Relaxed crystal structures

LaTl2 (Imma), relaxed in r2SCAN:
{"group": "Imma", "cell": {"a": 4.817, "b": 7.649, "c": 9.708}, "sites": [["La", "4e", 0, 0.25, 0.5592], ["Tl", "8h", 0, 0.0482, 0.1577]]}

LaTl2 (Cmmm), relaxed in r2SCAN:
{"group": "Cmmm", "cell": {"a": 15.094, "b": 4.864, "c": 4.879}, "sites": [["La", "4g", 0.3464, 0, 0], ["Tl", "4h", 0.1764, 0, 0.5], ["Tl", "2c", 0.5, 0, 0.5], ["Tl", "2a", 0, 0, 0]]}
